Relaxed structures: Ta4NbGe3

Films of Ta4NbGe3 were cut with (001), (010) or (100) faces. Each has the bulk's composition, and bare surfaces. Indices refer to the conventional cell of the ordered crystal (C2/c). On the tetragonal axes of the simpler crystal in which Nb and Ta aren't told apart, (001) is of the type {101}, (010) is of the type {100} and (100) is of the type {100}. The in-plane lattice was held at the bulk's, and all atoms relaxed.

Ta4NbGe3 (I4/mcm), relaxed in PBEsol:
{"group": "I4/mcm", "cell": {"a": 10.084, "c": 5.103}, "sites": [["Ge", "4a", 0, 0, 0.25], ["Ge", "8h", 0.1667, 0.3333, 0.5], ["Nb", "4b", 0, 0.5, 0.25], ["Ta", "16k", 0.0752, 0.2228, 0]]}

The (001) surface of Ta4NbGe3 (I4/mcm), 11.4 Å film, relaxed in r2SCAN:
40
Lattice="7.6108 -0.0016 0 -0.8648 7.5615 0 0 0 23.6972" pbc="T T F"
Ge 7.168 0.433 6.947
Ge 3.293 1.553 7.023
Ta 5.776 5.431 6.958
Nb 3.22 4.202 7.189
Ta 1.044 6.757 7.367
Ge 0.375 4.163 7.458
Ta 5.655 2.665 7.605
Ta 3.867 7.128 8.125
Ta 1.121 1.939 8.664
Ge 4.688 4.848 9.332
Ta 6.861 6.449 9.399
Nb 2.056 4.92 9.464
Ge 6.345 1.095 9.552
Ta 3.873 2.311 9.724
Ge 2.506 0.003 9.976
Ta 6.896 3.642 10.239
Ta 4.022 6.991 11.104
Ge 1.647 3.076 11.408
Ta 0.299 0.782 11.732
Ge 5.502 1.984 11.849
Nb 1.202 5.696 11.849
Ta 4.033 4.24 11.966
Ge 6.159 5.839 12.289
Ta 3.034 1.083 12.593
Ta 6.991 3.557 13.458
Ge 3.009 6.344 13.721
Ta 6.012 0.403 13.973
Ge 4.524 2.721 14.145
Nb 0.334 6.457 14.233
Ta 2.173 3.842 14.299
Ge 0.829 1.502 14.365
Ta 5.089 5.188 15.033
Ta 3.187 0.945 15.572
Ta 6.161 2.213 16.092
Ge -0.227 4.7 16.239
Ta 2.274 5.659 16.33
Nb -0.511 7.531 16.508
Ta 1.285 2.649 16.739
Ge 4.459 7.302 16.674
Ge 3.772 3.463 16.75

The (001) surface of Ta4NbGe3 (I4/mcm), 11.4 Å film, relaxed in PBEsol:
40
Lattice="7.5738 -0.0003 0 -0.8593 7.5249 0 0 0 23.6972" pbc="T T F"
Ge 7.138 0.448 6.962
Ge 3.268 1.551 7.047
Ta 5.739 5.411 6.971
Nb 3.196 4.191 7.224
Ta 1.047 6.731 7.388
Ge 0.367 4.147 7.501
Ta 5.623 2.661 7.621
Ta 3.848 7.094 8.143
Ta 1.112 1.929 8.697
Ge 4.665 4.827 9.349
Ta 6.828 6.414 9.402
Nb 2.045 4.895 9.484
Ge 6.311 1.094 9.559
Ta 3.85 2.304 9.735
Ge 2.494 0.005 9.991
Ta 6.859 3.631 10.268
Ta 4.005 6.953 11.106
Ge 1.638 3.062 11.419
Ta 0.299 0.776 11.727
Ge 5.469 1.968 11.849
Nb 1.195 5.666 11.849
Ta 4.012 4.221 11.97
Ge 6.131 5.811 12.278
Ta 3.014 1.079 12.592
Ta 6.963 3.537 13.43
Ge 2.997 6.314 13.706
Ta 5.987 0.398 13.962
Ge 4.505 2.706 14.138
Nb 0.332 6.424 14.214
Ge 0.827 1.494 14.348
Ta 2.159 3.823 14.295
Ta 5.065 5.16 15.001
Ta 3.172 0.939 15.554
Ta 6.14 2.2 16.076
Ge -0.22 4.671 16.196
Ta 2.27 5.64 16.31
Nb -0.498 7.487 16.473
Ta 1.285 2.627 16.726
Ge 3.769 3.454 16.735
Ge 4.445 7.258 16.65

The (010) surface of Ta4NbGe3 (I4/mcm), 10.1 Å film, relaxed in r2SCAN:
32
Lattice="10.1313 0.0016 0 -0.0001 5.1361 0 0 0 22.5357" pbc="T T F"
Ta 5.797 0.001 6.725
Ta 4.334 2.569 6.725
Ge 8.36 0.001 7.054
Ge 1.771 2.568 7.054
Ta 2.888 0 7.879
Ta 7.243 2.569 7.879
Nb 0 1.284 8.675
Nb 0 3.852 8.674
Ge 5.066 1.285 8.854
Ge 5.066 3.853 8.854
Ta 7.274 0.001 9.571
Ta 2.858 2.569 9.571
Ge 1.719 0 10.329
Ge 8.412 2.569 10.329
Ta 4.315 0.001 11.068
Ta 5.816 2.569 11.068
Ta 9.381 0.002 11.468
Ta 0.751 2.568 11.468
Ge 6.785 0.001 12.207
Ge 3.347 2.569 12.207
Ta 2.208 0 12.964
Ta 7.923 2.569 12.964
Ge 0 1.284 13.682
Ge 0 3.852 13.682
Nb 5.066 1.285 13.861
Nb 5.066 3.853 13.862
Ta 7.954 0.001 14.656
Ta 2.178 2.568 14.656
Ge 3.295 0.001 15.482
Ge 6.837 2.569 15.482
Ta 0.731 0 15.811
Ta 9.4 2.57 15.811

The (010) surface of Ta4NbGe3 (I4/mcm), 10.1 Å film, relaxed in PBEsol:
32
Lattice="10.0842 0.0014 0 -0.0002 5.1032 0 0 0 22.5357" pbc="T T F"
Ta 5.766 0.001 6.747
Ta 4.319 2.552 6.747
Ge 8.326 0.001 7.067
Ge 1.758 2.552 7.067
Ta 2.864 0 7.89
Ta 7.22 2.553 7.89
Nb 0 1.276 8.697
Nb 0 3.827 8.696
Ge 5.042 1.277 8.867
Ge 5.042 3.828 8.867
Ta 7.25 0.001 9.571
Ta 2.834 2.552 9.571
Ge 1.715 0 10.339
Ge 8.369 2.553 10.339
Ta 4.294 0.001 11.069
Ta 5.791 2.552 11.069
Ta 9.336 0.001 11.467
Ta 0.748 2.552 11.467
Ge 6.757 0.001 12.197
Ge 3.327 2.552 12.197
Ta 2.208 0 12.965
Ta 7.876 2.553 12.965
Ge 0 1.276 13.669
Ge 0 3.827 13.669
Nb 5.042 1.277 13.839
Nb 5.042 3.828 13.839
Ta 7.906 0.001 14.645
Ta 2.178 2.552 14.645
Ge 3.284 0 15.468
Ge 6.8 2.553 15.468
Ta 0.723 0 15.789
Ta 9.361 2.553 15.789

The (100) surface of Ta4NbGe3 (I4/mcm), 10.1 Å film, relaxed in r2SCAN:
32
Lattice="10.1322 0 0 0 5.1361 0 0 0 22.5354" pbc="T T F"
Ta 5.797 0.001 6.724
Ta 4.335 2.569 6.724
Ge 8.36 0.001 7.054
Ge 1.772 2.569 7.054
Ta 2.888 0.001 7.879
Ta 7.244 2.569 7.879
Nb 0 1.285 8.674
Nb 0 3.853 8.674
Ge 5.066 1.285 8.854
Ge 5.066 3.853 8.854
Ta 7.274 0.001 9.572
Ta 2.858 2.569 9.572
Ge 1.719 0.001 10.328
Ge 8.413 2.569 10.328
Ta 4.315 0.001 11.068
Ta 5.817 2.569 11.068
Ta 9.381 0.001 11.467
Ta 0.751 2.569 11.467
Ge 6.785 0.001 12.207
Ge 3.347 2.569 12.207
Ta 2.208 0.001 12.964
Ta 7.924 2.569 12.964
Ge 0 1.285 13.682
Ge 0 3.853 13.682
Nb 5.066 1.285 13.862
Nb 5.066 3.853 13.862
Ta 7.954 0.001 14.656
Ta 2.178 2.569 14.656
Ge 3.294 0.001 15.481
Ge 6.838 2.569 15.481
Ta 0.731 0.001 15.811
Ta 9.401 2.569 15.811

The (100) surface of Ta4NbGe3 (I4/mcm), 10.1 Å film, relaxed in PBEsol:
32
Lattice="10.0848 0 0 0 5.1032 0 0 0 22.5354" pbc="T T F"
Ta 5.766 0.001 6.747
Ta 4.319 2.553 6.747
Ge 8.326 0.001 7.067
Ge 1.759 2.553 7.067
Ta 2.864 0.001 7.89
Ta 7.221 2.553 7.89
Nb 0 1.277 8.697
Nb 0 3.829 8.697
Ge 5.042 1.277 8.867
Ge 5.042 3.829 8.867
Ta 7.25 0.001 9.571
Ta 2.835 2.553 9.571
Ge 1.715 0.001 10.338
Ge 8.369 2.553 10.338
Ta 4.294 0.001 11.069
Ta 5.791 2.553 11.069
Ta 9.336 0.001 11.467
Ta 0.749 2.553 11.467
Ge 6.758 0.001 12.197
Ge 3.327 2.553 12.197
Ta 2.208 0.001 12.964
Ta 7.877 2.553 12.964
Ge 0 1.277 13.669
Ge 0 3.829 13.669
Nb 5.042 1.277 13.839
Nb 5.042 3.829 13.839
Ta 7.906 0.001 14.645
Ta 2.178 2.553 14.645
Ge 3.284 0.001 15.468
Ge 6.801 2.553 15.468
Ta 0.724 0.001 15.789
Ta 9.361 2.553 15.789
